Relaxed structures: Fm-3m Pt(111) on Pnma TiSi(001)

7 cells of Pt(111) on 2 of TiSi(001), with [12-3] along [010]; the film is strained by +1.9% and −1.5% in the plane and −0.1% along its normal. The learned potential PET-MAD placed the film on the substrate, for up to three pairs of terminations. DFT then relaxed up to 6 Å on each side of the interface, with the rest of the substrate held and the rest of the film rigid, and the same atoms of each slab alone.

The interface (Pt42Si20Ti20), relaxed in r2SCAN+rVV10:
82
Lattice="-7.2539 0 0 -3.6269 -6.4998 0 0 0 38.4" pbc="T T F"
Si -8.162 -6.284 7.048
Si -4.535 -6.284 7.048
Ti -6.35 -4.592 7.146
Ti -2.723 -4.592 7.146
Si -8.163 -2.946 7.973
Si -4.536 -2.946 7.973
Ti -6.349 -1.117 8.208
Ti -2.722 -1.117 8.208
Ti -8.162 -5.337 9.496
Ti -4.535 -5.337 9.496
Si -6.348 -3.519 9.53
Si -2.721 -3.519 9.53
Si -6.348 -0.286 10.607
Si -2.721 -0.286 10.607
Ti -8.161 -2.097 10.655
Ti -4.534 -2.097 10.655
Ti -6.347 -4.393 11.943
Ti -2.72 -4.393 11.943
Si -8.161 -6.214 12.026
Si -4.534 -6.214 12.026
Si -8.161 -2.964 13.076
Si -4.534 -2.964 13.076
Ti -6.348 -1.16 13.138
Ti -2.72 -1.158 13.136
Ti -8.157 -5.364 14.412
Ti -4.537 -5.362 14.416
Si -6.348 -3.545 14.534
Si -2.72 -3.538 14.51
Si -6.351 -0.341 15.521
Si -2.715 -0.343 15.537
Ti -8.162 -2.178 15.759
Ti -4.535 -2.183 15.762
Si -8.16 -6.252 16.809
Si -4.532 -6.241 16.836
Ti -2.719 -4.353 16.923
Ti -6.341 -4.374 16.982
Ti -6.346 -1.08 18.184
Si -8.186 -3.02 18.307
Si -4.5 -3.027 18.33
Ti -2.727 -1.013 18.252
Pt -8.334 -5.435 18.887
Pt -4.327 -5.448 18.949
Pt -6.336 -3.521 19.767
Pt -2.705 -3.451 19.877
Pt -8.009 -1.424 20.138
Pt -4.687 -1.357 20.144
Pt -6.353 -6.152 20.474
Pt -3.372 -5.395 21.927
Pt -8.516 -3.537 22.224
Pt -3.843 -2.681 22.348
Pt -6.425 -1.666 22.342
Pt -8.09 -6.269 22.405
Pt -5.898 -4.401 22.379
Pt -1.78 -0.816 22.559
Pt -4.906 -5.683 24.629
Pt -7.513 -4.785 24.627
Pt -2.845 -3.897 24.569
Pt -5.439 -2.916 24.646
Pt -6.005 -0.121 24.595
Pt -8.025 -2.044 24.663
Pt -3.401 -1.083 24.676
Pt -6.497 -6.053 26.883
Pt -9.087 -5.124 26.883
Pt -4.424 -4.196 26.883
Pt -7.015 -3.267 26.883
Pt -2.351 -2.339 26.883
Pt -4.942 -1.41 26.883
Pt -0.279 -0.482 26.883
Pt -8.059 -6.368 29.126
Pt -3.396 -5.44 29.126
Pt -5.987 -4.511 29.126
Pt -8.577 -3.583 29.126
Pt -3.914 -2.654 29.126
Pt -6.505 -1.726 29.126
Pt -1.842 -0.797 29.126
Pt -4.957 -5.755 31.41
Pt -7.548 -4.827 31.41
Pt -2.885 -3.898 31.41
Pt -5.476 -2.969 31.41
Pt -8.066 -2.041 31.41
Pt -3.403 -1.112 31.41
Pt -5.994 -0.184 31.41

The strained slab of Fm-3m Pt(111) alone (Pt42), relaxed in r2SCAN+rVV10:
42
Lattice="-7.2539 0 0 -3.6269 -6.4998 0 0 0 25.6" pbc="T T F"
Pt -6.421 -6.022 7.157
Pt -9.011 -5.089 7.156
Pt -4.348 -4.163 7.156
Pt -6.936 -3.233 7.155
Pt -2.278 -2.302 7.154
Pt -4.869 -1.377 7.155
Pt -7.458 -0.447 7.154
Pt -7.998 -6.342 9.437
Pt -3.333 -5.414 9.437
Pt -5.925 -4.486 9.437
Pt -8.516 -3.555 9.436
Pt -3.853 -2.629 9.437
Pt -6.443 -1.699 9.436
Pt -1.781 -0.771 9.437
Pt -4.915 -5.738 11.678
Pt -7.506 -4.809 11.679
Pt -2.843 -3.881 11.678
Pt -5.434 -2.952 11.678
Pt -8.025 -2.023 11.677
Pt -3.361 -1.095 11.678
Pt -5.951 -0.166 11.678
Pt -6.489 -6.058 13.919
Pt -9.08 -5.13 13.919
Pt -4.417 -4.201 13.919
Pt -7.008 -3.273 13.919
Pt -2.344 -2.344 13.919
Pt -4.935 -1.415 13.919
Pt -0.272 -0.487 13.919
Pt -8.052 -6.374 16.163
Pt -3.389 -5.445 16.163
Pt -5.98 -4.517 16.163
Pt -8.57 -3.588 16.163
Pt -3.907 -2.66 16.163
Pt -6.498 -1.731 16.163
Pt -1.835 -0.802 16.163
Pt -4.95 -5.761 18.446
Pt -7.541 -4.832 18.446
Pt -2.878 -3.903 18.446
Pt -5.469 -2.975 18.446
Pt -8.059 -2.046 18.446
Pt -3.396 -1.118 18.446
Pt -5.987 -0.189 18.446
